Relaxed structures from a DFT study of CH2NH2 adsorbed on Si-terminated IrSi(011) (axes b < a < c)

They can include metastable forms and reference structures, such as a clean host or a free molecule. Learned potentials proposed many of the starting structures, and made any amorphous part.

A slab (CH4Ir48NSi48), relaxed in rev-vdW-DF2 with the first 48 atoms held:
102
Lattice="13.176 0 0 -5.5698 11.9409 0 0 0 22.5" pbc="T T F"
Si 6.923 2.416 6
Si -0.296 2.818 6
Si 2.237 5.401 6
Si 8.194 5.803 6
Si -2.449 8.386 6
Si 3.507 8.788 6
Si 6.04 11.371 6
Si -1.179 11.774 6
Ir 0.398 0.6 6.788
Ir 4.62 2.107 6.788
Ir 8.888 3.585 6.788
Ir -0.066 5.092 6.788
Ir 4.201 6.571 6.788
Ir 8.423 8.078 6.788
Ir -0.485 9.556 6.788
Ir 3.737 11.063 6.788
Ir 6.696 0.194 7.05
Ir 10.963 1.672 7.05
Ir 2.009 3.179 7.05
Ir 6.277 4.657 7.05
Ir -2.677 6.164 7.05
Ir 1.59 7.643 7.05
Ir 5.812 9.15 7.05
Ir -3.096 10.628 7.05
Si 2.703 0.961 7.837
Si 8.66 1.364 7.837
Si 11.193 3.947 7.837
Si 3.973 4.349 7.837
Si 6.506 6.932 7.837
Si -0.713 7.334 7.837
Si 1.82 9.917 7.837
Si 7.777 10.319 7.837
Si 12.434 0.724 8.916
Si 5.215 1.126 8.916
Si 7.747 3.709 8.916
Si 0.528 4.111 8.916
Si 3.061 6.694 8.916
Si 9.018 7.096 8.916
Si -1.625 9.68 8.916
Si 4.331 10.082 8.916
Ir 10.131 0.415 9.704
Ir 1.222 1.894 9.704
Ir 5.444 3.401 9.704
Ir 9.712 4.879 9.704
Ir 0.758 6.386 9.704
Ir 5.025 7.864 9.704
Ir -3.929 9.371 9.704
Ir 0.339 10.849 9.704
Ir 7.519 1.501 9.91
Ir -1.38 2.966 9.904
Ir 2.838 4.485 9.913
Ir -1.853 7.469 9.899
Ir 2.423 8.941 9.91
Ir 6.636 10.476 9.902
Ir -2.258 11.932 9.908
Ir 7.14 6.009 10.013
Si 3.509 2.272 10.736
Si 9.501 2.636 10.733
Si -1.156 5.241 10.715
Si 7.303 8.296 10.703
Si 0.124 8.617 10.729
Si 2.622 11.225 10.727
Si -4.548 11.608 10.722
Si 4.821 5.622 10.754
Si 0.097 2.116 11.876
Si 6.113 2.463 11.889
Si 8.56 5.016 11.877
Si 1.436 5.443 11.88
Si 3.874 8.058 11.873
Si -3.282 8.422 11.87
Si -0.801 11.057 11.876
Si 5.216 11.405 11.869
Ir -2.543 6.177 12.501
Ir 5.95 9.18 12.531
Ir 6.824 0.239 12.574
Ir 10.961 1.804 12.562
Ir 2.143 3.23 12.588
Ir 6.25 4.769 12.634
Ir 1.568 7.789 12.571
Ir -3.118 10.762 12.561
Ir 4.166 1.294 12.776
Ir 8.355 2.818 12.803
Ir -0.504 4.29 12.786
Ir 3.657 5.829 12.795
Ir 7.977 7.165 12.77
Ir -1.045 8.807 12.784
Ir 3.287 10.251 12.772
Ir 7.447 11.806 12.756
Si 9.082 0.584 13.411
Si 1.831 1.003 13.411
Si 4.384 3.569 13.426
Si 10.345 3.979 13.409
Si -0.307 6.575 13.385
Si 5.623 6.998 13.424
Si 8.138 9.611 13.396
Si 0.942 9.972 13.406
C 8.63 7.491 14.781
H -3.455 7.431 14.862
N 8.245 8.901 15.173
H 8.163 6.758 15.452
H 7.293 8.933 15.564
H -4.277 9.347 15.828

A slab (CH4Ir48NSi48), relaxed in rev-vdW-DF2 with the first 48 atoms held:
102
Lattice="13.176 0 0 -5.5698 11.9409 0 0 0 22.5" pbc="T T F"
Si 6.923 2.416 6
Si -0.296 2.818 6
Si 2.237 5.401 6
Si 8.194 5.803 6
Si -2.449 8.386 6
Si 3.507 8.788 6
Si 6.04 11.371 6
Si -1.179 11.774 6
Ir 0.398 0.6 6.788
Ir 4.62 2.107 6.788
Ir 8.888 3.585 6.788
Ir -0.066 5.092 6.788
Ir 4.201 6.571 6.788
Ir 8.423 8.078 6.788
Ir -0.485 9.556 6.788
Ir 3.737 11.063 6.788
Ir 6.696 0.194 7.05
Ir 10.963 1.672 7.05
Ir 2.009 3.179 7.05
Ir 6.277 4.657 7.05
Ir -2.677 6.164 7.05
Ir 1.59 7.643 7.05
Ir 5.812 9.15 7.05
Ir -3.096 10.628 7.05
Si 2.703 0.961 7.837
Si 8.66 1.364 7.837
Si 11.193 3.947 7.837
Si 3.973 4.349 7.837
Si 6.506 6.932 7.837
Si -0.713 7.334 7.837
Si 1.82 9.917 7.837
Si 7.777 10.319 7.837
Si 12.434 0.724 8.916
Si 5.215 1.126 8.916
Si 7.747 3.709 8.916
Si 0.528 4.111 8.916
Si 3.061 6.694 8.916
Si 9.018 7.096 8.916
Si -1.625 9.68 8.916
Si 4.331 10.082 8.916
Ir 10.131 0.415 9.704
Ir 1.222 1.894 9.704
Ir 5.444 3.401 9.704
Ir 9.712 4.879 9.704
Ir 0.758 6.386 9.704
Ir 5.025 7.864 9.704
Ir -3.929 9.371 9.704
Ir 0.339 10.849 9.704
Ir 7.526 1.505 9.912
Ir 2.838 4.49 9.912
Ir 7.114 5.963 9.913
Ir -1.852 7.477 9.91
Ir 2.426 8.947 9.912
Ir 6.64 10.464 9.912
Ir -2.258 11.934 9.914
Ir -1.38 2.977 9.987
Si 3.51 2.278 10.746
Si 9.509 2.647 10.742
Si -1.181 5.284 10.737
Si 4.818 5.637 10.743
Si 7.313 8.248 10.741
Si 2.625 11.232 10.732
Si -4.548 11.609 10.731
Si 0.133 8.622 10.751
Si 0.116 2.154 11.878
Si 6.136 2.504 11.874
Si 8.605 5.147 11.874
Si 1.458 5.494 11.885
Si 3.918 8.113 11.879
Si -3.23 8.483 11.881
Si -0.78 11.096 11.885
Si 5.237 11.493 11.887
Ir 6.83 0.284 12.578
Ir 2.166 3.284 12.599
Ir 6.307 4.838 12.584
Ir -2.529 6.279 12.599
Ir 1.616 7.83 12.601
Ir 5.961 9.264 12.591
Ir -3.074 10.809 12.598
Ir 4.2 1.355 12.806
Ir 11.033 1.81 12.787
Ir 8.379 2.873 12.782
Ir -0.5 4.343 12.777
Ir 3.699 5.875 12.81
Ir 7.998 7.33 12.804
Ir -0.995 8.857 12.814
Ir 3.309 10.306 12.778
Ir 7.516 11.838 12.786
Si 1.877 1.065 13.408
Si 4.423 3.638 13.413
Si 10.325 4.081 13.407
Si -0.266 6.614 13.41
Si 5.671 7.04 13.411
Si 8.221 9.602 13.414
Si 0.98 10.022 13.426
Si 9.016 0.641 13.477
C 11.091 1.246 14.85
H 11.693 0.339 15.001
N 9.671 0.875 15.266
H 11.475 2.041 15.5
H 9.186 1.681 15.681
H 9.622 0.084 15.92

A slab (CH4Ir48NSi48), relaxed in rev-vdW-DF2 with the first 48 atoms held:
102
Lattice="13.176 0 0 -5.5698 11.9409 0 0 0 22.5" pbc="T T F"
Si 6.923 2.416 6
Si -0.296 2.818 6
Si 2.237 5.401 6
Si 8.194 5.803 6
Si -2.449 8.386 6
Si 3.507 8.788 6
Si 6.04 11.371 6
Si -1.179 11.774 6
Ir 0.398 0.6 6.788
Ir 4.62 2.107 6.788
Ir 8.888 3.585 6.788
Ir -0.066 5.092 6.788
Ir 4.201 6.571 6.788
Ir 8.423 8.078 6.788
Ir -0.485 9.556 6.788
Ir 3.737 11.063 6.788
Ir 6.696 0.194 7.05
Ir 10.963 1.672 7.05
Ir 2.009 3.179 7.05
Ir 6.277 4.657 7.05
Ir -2.677 6.164 7.05
Ir 1.59 7.643 7.05
Ir 5.812 9.15 7.05
Ir -3.096 10.628 7.05
Si 2.703 0.961 7.837
Si 8.66 1.364 7.837
Si 11.193 3.947 7.837
Si 3.973 4.349 7.837
Si 6.506 6.932 7.837
Si -0.713 7.334 7.837
Si 1.82 9.917 7.837
Si 7.777 10.319 7.837
Si 12.434 0.724 8.916
Si 5.215 1.126 8.916
Si 7.747 3.709 8.916
Si 0.528 4.111 8.916
Si 3.061 6.694 8.916
Si 9.018 7.096 8.916
Si -1.625 9.68 8.916
Si 4.331 10.082 8.916
Ir 10.131 0.415 9.704
Ir 1.222 1.894 9.704
Ir 5.444 3.401 9.704
Ir 9.712 4.879 9.704
Ir 0.758 6.386 9.704
Ir 5.025 7.864 9.704
Ir -3.929 9.371 9.704
Ir 0.339 10.849 9.704
Ir 7.517 1.518 9.902
Ir -1.376 2.973 9.896
Ir 2.833 4.489 9.911
Ir 7.109 5.95 9.903
Ir -1.846 7.471 9.913
Ir 6.635 10.456 9.895
Ir -2.265 11.925 9.91
Ir 2.452 8.983 10.008
Si 3.503 2.27 10.727
Si 9.506 2.65 10.718
Si -1.178 5.253 10.734
Si 4.814 5.621 10.735
Si 7.335 8.228 10.706
Si 2.622 11.282 10.716
Si -4.566 11.602 10.726
Si 0.134 8.605 10.763
Si 0.079 2.103 11.872
Si 6.098 2.448 11.871
Si 8.58 5.091 11.879
Si 1.418 5.461 11.892
Si 3.862 7.998 11.874
Si -3.252 8.43 11.878
Si -0.812 11.055 11.874
Si 5.172 11.417 11.889
Ir 6.837 0.233 12.531
Ir 10.94 1.817 12.523
Ir 5.943 9.167 12.486
Ir 2.131 3.23 12.572
Ir 6.27 4.791 12.565
Ir -2.551 6.212 12.58
Ir -3.124 10.777 12.567
Ir 1.553 7.754 12.664
Ir 3.263 10.139 12.712
Ir 4.163 1.302 12.775
Ir 8.327 2.833 12.753
Ir -0.526 4.281 12.778
Ir 3.664 5.808 12.806
Ir 7.982 7.274 12.775
Ir -1.037 8.822 12.797
Ir 7.433 11.793 12.776
Si 1.815 1.017 13.402
Si 4.392 3.573 13.412
Si 10.314 3.979 13.407
Si -0.315 6.555 13.426
Si 5.654 6.976 13.404
Si 8.174 9.562 13.377
Si 0.927 9.999 13.418
Si 9.028 0.658 13.526
H 4.882 10.1 14.821
N 3.883 10.345 14.85
C 3.681 11.771 15.251
H 3.409 9.669 15.457
H 2.739 11.858 15.811
H 10.079 0.197 15.873

A slab (CH4Ir48NSi48), relaxed in rev-vdW-DF2 with the first 48 atoms held:
102
Lattice="13.176 0 0 -5.5698 11.9409 0 0 0 22.5" pbc="T T F"
Si 6.923 2.416 6
Si -0.296 2.818 6
Si 2.237 5.401 6
Si 8.194 5.803 6
Si -2.449 8.386 6
Si 3.507 8.788 6
Si 6.04 11.371 6
Si -1.179 11.774 6
Ir 0.398 0.6 6.788
Ir 4.62 2.107 6.788
Ir 8.888 3.585 6.788
Ir -0.066 5.092 6.788
Ir 4.201 6.571 6.788
Ir 8.423 8.078 6.788
Ir -0.485 9.556 6.788
Ir 3.737 11.063 6.788
Ir 6.696 0.194 7.05
Ir 10.963 1.672 7.05
Ir 2.009 3.179 7.05
Ir 6.277 4.657 7.05
Ir -2.677 6.164 7.05
Ir 1.59 7.643 7.05
Ir 5.812 9.15 7.05
Ir -3.096 10.628 7.05
Si 2.703 0.961 7.837
Si 8.66 1.364 7.837
Si 11.193 3.947 7.837
Si 3.973 4.349 7.837
Si 6.506 6.932 7.837
Si -0.713 7.334 7.837
Si 1.82 9.917 7.837
Si 7.777 10.319 7.837
Si 12.434 0.724 8.916
Si 5.215 1.126 8.916
Si 7.747 3.709 8.916
Si 0.528 4.111 8.916
Si 3.061 6.694 8.916
Si 9.018 7.096 8.916
Si -1.625 9.68 8.916
Si 4.331 10.082 8.916
Ir 10.131 0.415 9.704
Ir 1.222 1.894 9.704
Ir 5.444 3.401 9.704
Ir 9.712 4.879 9.704
Ir 0.758 6.386 9.704
Ir 5.025 7.864 9.704
Ir -3.929 9.371 9.704
Ir 0.339 10.849 9.704
Ir 7.523 1.529 9.85
Ir 11.788 2.97 9.932
Ir 2.839 4.497 9.907
Ir 7.115 5.958 9.918
Ir -1.84 7.481 9.923
Ir 2.413 8.911 9.904
Ir 6.642 10.467 9.906
Ir -2.263 11.927 9.916
Si 2.63 11.236 10.583
Si 3.507 2.277 10.715
Si 7.331 8.241 10.73
Si -4.561 11.609 10.75
Si 9.512 2.622 10.789
Si -1.181 5.261 10.754
Si 4.83 5.617 10.752
Si 0.124 8.619 10.8
Si 0.044 2.139 11.904
Si 6.126 2.532 11.858
Si 8.606 5.113 11.898
Si 1.44 5.5 11.894
Si 3.905 8.034 11.859
Si -3.188 8.474 11.904
Si -0.776 11.061 11.93
Si 5.228 11.485 11.911
Ir 6.832 0.289 12.305
Ir 2.141 3.265 12.549
Ir 5.949 9.23 12.53
Ir 6.301 4.833 12.631
Ir -2.522 6.261 12.623
Ir 1.599 7.827 12.626
Ir 3.287 10.234 12.554
Ir -3.087 10.812 12.603
Ir 10.925 1.806 12.716
Ir 4.187 1.341 12.765
Ir 8.342 2.849 12.831
Ir -0.501 4.336 12.81
Ir 3.687 5.849 12.816
Ir 8.006 7.318 12.793
Ir 7.473 11.831 12.818
Ir -0.952 8.904 12.892
Si 1.851 1.065 13.398
Si 4.402 3.608 13.41
Si 10.331 4.025 13.434
Si -0.268 6.621 13.448
Si 5.675 7.028 13.411
Si 8.205 9.592 13.392
Si 8.9 0.522 13.506
Si 1.105 10.125 13.598
N 2.78 11.748 15.347
C 1.523 10.869 15.369
H 3.581 11.176 15.645
H 0.685 11.51 15.675
H 8.252 0.565 16.036
H 1.67 10.091 16.134
